Relaxed structures from a DFT study of acetylacetone (enol) adsorbed on TiN(111), with a full layer of O in the places of the next N

They can include metastable forms and reference structures, such as a clean host or a free molecule. Learned potentials proposed many of the starting structures, and made any amorphous part.

A slab (C5H8N36O26Ti48), relaxed in vdW-DF2 with the first 48 atoms held:
123
Lattice="10.6041 0 0 -5.3021 9.1834 0 0 0 30.744" pbc="T T F"
O 1.768 0 5.124
O 7.069 0 5.124
O -0.883 1.531 5.124
O 4.418 1.531 5.124
O 1.768 3.061 5.124
O 7.069 3.061 5.124
O -0.883 4.592 5.124
O 4.418 4.592 5.124
O -3.535 6.122 5.124
O 1.768 6.122 5.124
O -0.883 7.653 5.124
O 4.418 7.653 5.124
Ti 3.534 0 6.098
Ti 8.837 0 6.098
Ti 0.883 1.531 6.098
Ti 6.186 1.531 6.098
Ti -1.768 3.061 6.098
Ti 3.534 3.061 6.098
Ti 0.883 4.592 6.098
Ti 6.186 4.592 6.098
Ti -1.768 6.122 6.098
Ti 3.534 6.122 6.098
Ti -4.418 7.653 6.098
Ti 0.883 7.653 6.098
N 0 0 7.348
N 5.302 0 7.348
N 2.651 1.531 7.348
N 7.953 1.531 7.348
N 0 3.061 7.348
N 5.302 3.061 7.348
N -2.651 4.592 7.348
N 2.651 4.592 7.348
N 0 6.122 7.348
N 5.302 6.122 7.348
N -2.651 7.653 7.348
N 2.651 7.653 7.348
Ti 1.768 0 8.597
Ti 7.069 0 8.597
Ti -0.883 1.531 8.597
Ti 4.418 1.531 8.597
Ti 1.768 3.061 8.597
Ti 7.069 3.061 8.597
Ti -0.883 4.592 8.597
Ti 4.418 4.592 8.597
Ti -3.535 6.122 8.597
Ti 1.768 6.122 8.597
Ti -0.883 7.653 8.597
Ti 4.418 7.653 8.597
N -1.756 3.048 9.827
N 3.541 3.074 9.827
N 6.184 4.596 9.848
N -1.769 6.126 9.85
N -4.419 7.657 9.838
N 0.869 7.655 9.829
N 8.84 0.002 9.852
N 0.885 1.527 9.855
N 6.187 1.531 9.857
N 0.884 4.592 9.858
N 3.535 6.128 9.852
N -1.771 9.181 9.853
Ti 7.979 4.542 11.047
Ti 7.982 1.542 11.107
Ti 2.685 1.583 11.064
Ti -0.016 3.038 11.102
Ti 5.28 3.086 11.095
Ti 2.684 4.588 11.092
Ti -0.006 6.154 11.101
Ti 5.337 6.186 11.145
Ti -2.72 7.655 11.149
Ti 2.592 7.664 11.06
Ti -0.013 9.16 11.1
Ti -5.268 9.129 11.159
N 1.798 0.056 12.306
N 7.081 3.06 12.345
N 4.417 4.591 12.349
N -3.496 6.071 12.286
N 4.351 7.659 12.296
N -0.882 1.531 12.362
N 4.414 1.55 12.36
N 1.779 3.063 12.357
N -0.885 4.581 12.351
N 1.758 6.132 12.353
N -0.88 7.655 12.354
N 1.761 9.172 12.362
Ti 0.898 1.48 13.546
Ti 6.213 4.641 13.49
Ti -1.808 6.126 13.517
Ti 3.57 6.165 13.514
Ti -1.812 9.178 13.523
Ti 3.575 9.161 13.547
Ti 6.195 1.529 13.597
Ti 0.897 4.597 13.638
Ti -1.755 3.075 13.741
Ti 3.534 3.046 13.768
Ti 0.899 7.667 13.788
O 2.662 1.536 14.595
O 7.952 1.56 14.578
O -0.012 3.075 14.573
O 5.293 3.072 14.627
O 2.658 4.577 14.568
O 7.952 4.581 14.583
O 0.013 6.131 14.569
O 5.31 6.151 14.643
O 2.645 7.648 14.589
O 0.01 9.173 14.58
O -2.673 7.646 14.692
O 5.31 9.166 14.752
Ti 6.195 7.626 15.311
H 5.58 3.819 16.349
H 7.615 2.507 16.666
O 5.848 4.568 16.948
O -4.121 7.31 17.213
H -1.596 8.276 17.53
C 7.014 4.364 17.552
C 7.515 2.955 17.66
C -3.107 6.821 17.882
C -2.88 5.447 18.081
H 6.791 2.349 18.214
H 8.48 2.91 18.161
C -2.114 7.838 18.392
H -1.984 5.193 18.628
H -2.642 8.648 18.899
H -1.375 7.398 19.059

A slab (C5H8N36O26Ti48), relaxed in rev-vdW-DF2 with the first 48 atoms held:
123
Lattice="10.362 0 0 -5.181 8.9737 0 0 0 30.042" pbc="T T F"
O 1.727 0 5.007
O 6.908 0 5.007
O -0.863 1.496 5.007
O 4.317 1.496 5.007
O 1.727 2.991 5.007
O 6.908 2.991 5.007
O -0.863 4.487 5.007
O 4.317 4.487 5.007
O -3.454 5.982 5.007
O 1.727 5.982 5.007
O -0.863 7.479 5.007
O 4.317 7.479 5.007
Ti 3.454 0 5.958
Ti 8.635 0 5.958
Ti 0.863 1.496 5.958
Ti 6.045 1.496 5.958
Ti -1.727 2.991 5.958
Ti 3.454 2.991 5.958
Ti 0.863 4.487 5.958
Ti 6.045 4.487 5.958
Ti -1.727 5.982 5.958
Ti 3.454 5.982 5.958
Ti -4.317 7.479 5.958
Ti 0.863 7.479 5.958
N 0 0 7.18
N 5.181 0 7.18
N 2.591 1.496 7.18
N 7.772 1.496 7.18
N 0 2.991 7.18
N 5.181 2.991 7.18
N -2.591 4.487 7.18
N 2.591 4.487 7.18
N 0 5.982 7.18
N 5.181 5.982 7.18
N -2.591 7.479 7.18
N 2.591 7.479 7.18
Ti 1.727 0 8.401
Ti 6.908 0 8.401
Ti -0.863 1.496 8.401
Ti 4.317 1.496 8.401
Ti 1.727 2.991 8.401
Ti 6.908 2.991 8.401
Ti -0.863 4.487 8.401
Ti 4.317 4.487 8.401
Ti -3.454 5.982 8.401
Ti 1.727 5.982 8.401
Ti -0.863 7.479 8.401
Ti 4.317 7.479 8.401
N 8.64 0 9.627
N 0.862 1.492 9.628
N 6.045 1.496 9.63
N -1.719 2.978 9.612
N 3.465 3.008 9.611
N 0.867 4.488 9.631
N 6.046 4.495 9.628
N -1.732 5.987 9.627
N 3.461 5.987 9.627
N -4.32 7.484 9.62
N 0.849 7.477 9.611
N -1.734 8.972 9.628
Ti 2.612 1.537 10.788
Ti -2.566 4.45 10.802
Ti 2.621 4.499 10.85
Ti -0.018 5.993 10.849
Ti 2.549 7.478 10.793
Ti -0.016 8.958 10.838
Ti 7.788 1.493 10.853
Ti -0.006 2.981 10.852
Ti 5.183 3.017 10.854
Ti 5.212 6.025 10.891
Ti -2.64 7.479 10.881
Ti -5.16 8.947 10.898
N 1.764 0.053 12.023
N -3.428 5.943 12.028
N 4.253 7.474 12.024
N -0.853 1.48 12.077
N 4.321 1.511 12.07
N 1.736 2.99 12.078
N 6.916 2.993 12.084
N -0.864 4.48 12.083
N 4.306 4.491 12.071
N 1.719 5.989 12.078
N -0.853 7.489 12.061
N 1.724 8.969 12.079
Ti 3.419 0.016 13.223
Ti 6.011 4.544 13.204
Ti -1.742 6.032 13.187
Ti 0.882 1.434 13.264
Ti -1.673 2.917 13.297
Ti 3.498 6.021 13.255
Ti 3.514 8.932 13.267
Ti 6.062 1.51 13.364
Ti 3.446 2.994 13.377
Ti 0.856 4.496 13.356
Ti 0.889 7.495 13.375
O 5.188 0.003 14.249
O 2.598 1.493 14.274
O 7.766 1.484 14.263
O 0.012 2.994 14.267
O 5.178 2.987 14.256
O 2.579 4.481 14.257
O -0.004 5.986 14.262
O 2.594 7.472 14.275
O 5.214 8.892 14.334
O 7.765 4.491 14.363
O 5.174 5.998 14.4
O -2.585 7.51 14.353
Ti -4.234 7.43 15.115
H 7.575 4.758 15.307
O -3.303 5.971 16.402
H -0.699 5.139 16.784
O -4.236 8.421 16.817
C -2.429 6.247 17.305
C -1.426 5.177 17.615
H -1.919 4.195 17.666
C -3.306 8.506 17.712
H 2.143 1.633 17.766
C -2.38 7.491 17.956
C 1.902 0.822 18.472
H -0.881 5.372 18.545
H -1.617 7.651 18.715
H 0.9 1.033 18.873
H 2.639 0.814 19.283

A slab (C5H8N36O26Ti48), relaxed in vdW-DF2 with the first 48 atoms held:
123
Lattice="10.6041 0 0 -5.3021 9.1834 0 0 0 30.744" pbc="T T F"
O 1.768 0 5.124
O 7.069 0 5.124
O -0.883 1.531 5.124
O 4.418 1.531 5.124
O 1.768 3.061 5.124
O 7.069 3.061 5.124
O -0.883 4.592 5.124
O 4.418 4.592 5.124
O -3.535 6.122 5.124
O 1.768 6.122 5.124
O -0.883 7.653 5.124
O 4.418 7.653 5.124
Ti 3.534 0 6.098
Ti 8.837 0 6.098
Ti 0.883 1.531 6.098
Ti 6.186 1.531 6.098
Ti -1.768 3.061 6.098
Ti 3.534 3.061 6.098
Ti 0.883 4.592 6.098
Ti 6.186 4.592 6.098
Ti -1.768 6.122 6.098
Ti 3.534 6.122 6.098
Ti -4.418 7.653 6.098
Ti 0.883 7.653 6.098
N 0 0 7.348
N 5.302 0 7.348
N 2.651 1.531 7.348
N 7.953 1.531 7.348
N 0 3.061 7.348
N 5.302 3.061 7.348
N -2.651 4.592 7.348
N 2.651 4.592 7.348
N 0 6.122 7.348
N 5.302 6.122 7.348
N -2.651 7.653 7.348
N 2.651 7.653 7.348
Ti 1.768 0 8.597
Ti 7.069 0 8.597
Ti -0.883 1.531 8.597
Ti 4.418 1.531 8.597
Ti 1.768 3.061 8.597
Ti 7.069 3.061 8.597
Ti -0.883 4.592 8.597
Ti 4.418 4.592 8.597
Ti -3.535 6.122 8.597
Ti 1.768 6.122 8.597
Ti -0.883 7.653 8.597
Ti 4.418 7.653 8.597
N -1.758 3.047 9.835
N 3.545 3.077 9.833
N -4.422 7.661 9.841
N 0.868 7.653 9.834
N 8.839 0.001 9.85
N 0.883 1.528 9.851
N 6.185 1.528 9.858
N 0.888 4.593 9.858
N 6.188 4.598 9.853
N -1.772 6.125 9.853
N 3.54 6.128 9.851
N -1.774 9.181 9.852
Ti 2.681 1.58 11.038
Ti 2.598 7.652 11.041
Ti 7.97 1.527 11.104
Ti -0.004 3.047 11.101
Ti 5.299 3.09 11.106
Ti -2.622 4.543 11.053
Ti 2.695 4.602 11.101
Ti -0.019 6.138 11.107
Ti -2.721 7.65 11.147
Ti -0.028 9.155 11.095
Ti 5.345 6.181 11.15
Ti -5.278 9.149 11.17
N 1.815 0.067 12.29
N 4.416 1.546 12.349
N 4.411 4.596 12.347
N -3.499 6.067 12.298
N 4.338 7.649 12.289
N -0.88 7.663 12.343
N -0.872 1.514 12.357
N 1.783 3.062 12.353
N 7.08 3.062 12.363
N -0.887 4.584 12.365
N 1.757 6.132 12.353
N 1.759 9.172 12.358
Ti 6.146 4.658 13.501
Ti -1.798 6.196 13.501
Ti 3.584 6.167 13.543
Ti -1.82 9.176 13.537
Ti 0.893 1.45 13.571
Ti -1.698 2.965 13.619
Ti 3.616 9.142 13.578
Ti 6.208 1.55 13.665
Ti 0.869 4.605 13.671
Ti 0.922 7.681 13.745
Ti 3.514 3.049 13.751
O 5.314 0 14.558
O 2.662 1.532 14.589
O 7.944 1.52 14.572
O 0.018 3.069 14.572
O 5.287 3.055 14.565
O 2.645 4.578 14.561
O 0.01 6.135 14.563
O 2.651 7.645 14.591
O -2.649 4.59 14.679
O 5.3 6.162 14.698
O -2.676 7.679 14.696
O -5.252 9.096 14.659
Ti -4.37 7.59 15.477
H 7.83 4.791 15.631
O -3.518 6.099 16.813
O -4.766 8.435 17.257
C -3.355 6.053 18.086
H -1.617 4.808 18.185
H 7.463 3.933 18.306
C -4.506 8.194 18.507
C -2.62 4.841 18.621
C -3.823 7.061 18.956
H 0.743 1.028 19.207
H 9.82 0.169 19.358
C 0.298 0.065 19.47
H -2.538 4.853 19.706
H -3.65 6.948 20.016
H -4.766 9.006 20.504
